Relaxed surfaces of In4Se5S (C2/m)

Miller indices refer to the conventional cell with roughly a = 17.2 Å, b = 4.0 Å, c = 8.1 Å, beta = 106.5°. A slab's termination, or an adsorbate's site, needn't be the most stable one. Unless it was free, the lattice is the bulk crystal's, which may come from another functional.

A (201) slab (24 In, 6 S and 30 Se atoms), relaxed in r2SCAN+rVV10 with the first 22 atoms held:
60
Lattice="7.8239 0 0 1.956 13.1227 0 0 0 29.0194" pbc="T T F"
S 3.912 9.33 12.063
S 7.824 9.33 12.063
Se 1.956 6.308 12.991
Se 5.868 6.308 12.991
In 1.956 10.884 13.384
In 5.868 10.884 13.384
Se 3.912 2.553 13.616
Se 7.824 2.553 13.616
In 3.912 7.708 14.329
In 7.824 7.708 14.329
Se 3.912 12.44 14.51
Se 7.824 12.44 14.51
In 1.956 4.05 14.69
In 5.868 4.05 14.69
Se 1.956 9.204 15.404
Se 5.868 9.204 15.404
In 3.912 0.874 15.636
In 7.824 0.874 15.636
Se 3.912 5.449 16.028
Se 7.824 5.449 16.028
S 1.956 2.427 16.956
S 5.868 2.427 16.956
S 7.821 3.577 7.414
Se 5.836 0.02 7.876
Se 2 0.05 7.87
Se 3.91 6.071 8.62
Se 2.006 9.437 8.688
Se 5.824 9.465 8.715
In 1.791 4.584 8.933
In 6.031 4.59 8.93
In 7.825 1.472 8.995
In 3.915 1.208 9.405
Se 7.827 6.514 9.446
In 7.863 11.112 9.592
In 3.878 11.162 9.618
Se 1.956 2.653 10.595
Se 5.865 2.653 10.587
In 1.909 7.982 10.848
In 5.914 7.985 10.853
Se 5.885 12.268 11.145
Se 1.943 12.314 11.164
Se 1.969 12.567 17.855
Se 5.851 12.613 17.874
In 3.865 3.772 18.167
In 7.871 3.776 18.171
Se 3.915 9.105 18.433
Se 7.824 9.105 18.424
In 1.917 0.645 19.427
In 5.901 0.595 19.401
Se 1.953 5.243 19.573
In 5.865 10.55 19.614
In 1.955 10.285 20.024
In 3.748 7.168 20.09
In 7.989 7.173 20.087
Se 3.956 2.292 20.305
Se 7.774 2.32 20.332
Se 5.87 5.686 20.4
Se 3.943 11.737 21.144
Se 7.779 11.708 21.149
S 1.959 8.181 21.605

A (201) slab (12 In, 3 S and 15 Se atoms), relaxed in r2SCAN+rVV10 with the first 10 atoms held:
30
Lattice="3.9119 0 0 1.956 13.1227 0 0 0 28.0915" pbc="T T F"
S 3.912 9.33 12.063
Se 1.956 6.308 12.991
In 1.956 10.884 13.384
Se 3.912 2.553 13.616
In 3.912 7.708 14.329
Se 3.912 12.44 14.51
In 1.956 4.05 14.69
Se 1.956 9.204 15.404
In 3.912 0.874 15.636
Se 3.912 5.449 16.028
S 3.912 3.674 7.368
Se 1.956 0.145 7.931
In 1.956 4.598 8.741
Se 1.956 9.768 8.76
In 3.912 1.671 8.987
Se 3.912 6.54 9.402
In 3.912 11.351 9.775
Se 1.956 2.778 10.623
In 1.956 7.967 10.685
Se 1.956 12.5 11.337
S 1.956 2.415 16.968
Se 1.956 12.526 18.031
In 3.912 3.407 18.419
In 3.912 6.64 18.407
Se 3.912 9.153 18.377
Se 1.956 5.341 19.617
In 1.956 0.406 19.685
In 1.956 10.432 19.745
Se 3.912 2.039 20.644
Se 3.912 11.421 21.319

A (100) slab (8 In, 2 S and 10 Se atoms), relaxed in r2SCAN+rVV10 with the first 6 atoms held:
20
Lattice="3.9119 0 0 0 7.914 0 0 0 28.0214" pbc="T T F"
Se 1.956 5.27 12.552
Se 1.956 1.124 12.657
In 0 7.197 12.738
In 1.956 4.546 15.284
Se 0 2.705 15.364
Se 0 6.473 15.47
Se 1.956 5.244 7.194
Se 1.956 1.09 7.343
In 0 7.122 7.422
In 1.956 4.969 9.833
In 1.956 1.192 9.994
S 0 7.019 9.995
Se 0 3.135 10.292
Se 1.956 0.694 17.729
In 0 2.637 18.027
S 1.956 4.724 18.027
In 0 6.774 18.188
In 1.956 4.621 20.6
Se 0 2.739 20.678
Se 0 6.499 20.828

A (110) slab (12 In, 3 S and 15 Se atoms), relaxed in r2SCAN+rVV10 with the first 12 atoms held:
30
Lattice="7.914 0 0 -2.3998 8.346 0 0 0 25.7128" pbc="T T F"
In -0.48 6.896 10.937
In 3.595 7.046 10.973
Se 2.156 1.15 11.564
Se 5.923 1.253 11.588
In 1.431 3.806 12.204
S 1.557 6.512 12.856
Se 5.514 6.512 12.856
In 4.083 0.873 13.509
Se -0.409 3.426 14.124
Se 3.359 3.529 14.149
In -0.48 5.979 14.74
In 3.595 6.129 14.776
Se 5.435 2.22 7.616
Se 1.865 2.477 7.577
In -0.288 1.429 8.537
In 1.58 4.678 8.876
Se 5.503 7.266 9.05
S 1.534 7.181 9.241
In 4.028 1.704 9.687
Se -0.486 4.228 10.4
Se 3.553 4.347 10.567
Se 1.961 0.332 15.146
Se 6 0.451 15.313
In 1.486 2.975 16.026
S 1.58 5.844 16.472
Se 5.525 5.758 16.662
In 3.935 0.001 16.836
In 5.802 3.249 17.176
Se 3.649 2.202 18.136
Se 0.079 2.459 18.097

A (401) slab (32 In, 8 S and 40 Se atoms), relaxed in r2SCAN+rVV10 with the first 26 atoms held:
80
Lattice="7.8239 0 0 1.956 19.9521 0 0 0 27.3152" pbc="T T F"
Se 1.956 1.738 12.048
Se 5.868 1.738 12.048
Se 3.912 8.055 12.017
Se 7.824 8.055 12.017
Se 1.956 15.373 12.08
Se 5.868 15.373 12.08
In 3.912 3.523 12.758
In 7.824 3.523 12.758
In 3.912 17.058 13.034
In 7.824 17.058 13.034
Se 3.912 11.886 13.607
Se 7.824 11.886 13.607
S 1.956 5.353 13.658
S 5.868 5.353 13.658
Se 1.956 18.772 13.709
Se 5.868 18.772 13.709
In 1.956 13.601 14.281
In 5.868 13.601 14.281
In 3.912 7.183 14.557
In 7.824 7.183 14.557
Se 3.912 15.286 15.235
Se 7.824 15.286 15.235
Se 3.912 2.651 15.298
Se 7.824 2.651 15.298
Se 1.956 8.968 15.267
Se 5.868 8.968 15.267
Se 1.989 17.469 7.158
Se 5.835 17.459 7.167
S 7.831 11.31 7.329
Se 3.92 14.075 7.911
In 3.912 19.135 8.122
In 7.823 19.114 8.1
In 1.797 12.643 8.542
In 6.038 12.639 8.538
Se 7.83 14.686 8.483
Se 1.982 7.979 8.697
Se 5.847 7.979 8.697
Se 3.917 0.877 8.812
Se 7.818 0.879 8.819
In 7.827 9.622 9.45
In 1.901 16.338 9.553
In 5.916 16.327 9.556
In 3.915 9.488 9.791
Se 7.824 4.62 10.383
Se 3.912 4.656 10.398
S 3.907 17.853 10.399
S 7.825 17.991 10.456
Se 1.979 11.237 10.635
Se 5.853 11.236 10.633
In 1.932 6.429 10.967
In 5.893 6.429 10.966
In 3.924 0.08 11.366
In 7.811 0.078 11.366
In 3.9 10.626 15.949
In 7.837 10.629 15.949
In 1.931 4.277 16.349
In 5.892 4.278 16.348
Se 3.927 19.423 16.683
Se 7.801 19.421 16.68
Se 3.912 6.051 16.917
Se 7.823 6.087 16.932
S 1.955 12.668 16.859
S 5.873 12.806 16.917
In 3.909 1.219 17.524
In 3.864 14.331 17.759
In 7.878 14.321 17.762
In 7.821 1.085 17.865
Se 3.907 9.83 18.503
Se 7.829 9.828 18.496
Se 1.977 2.728 18.618
Se 5.842 2.727 18.618
Se 1.95 15.973 18.832
In 3.742 18.02 18.777
In 7.983 18.016 18.773
In 1.956 11.545 19.215
In 5.868 11.524 19.193
Se 5.86 16.584 19.404
S 1.949 19.349 19.986
Se 3.945 13.199 20.148
Se 7.791 13.19 20.157
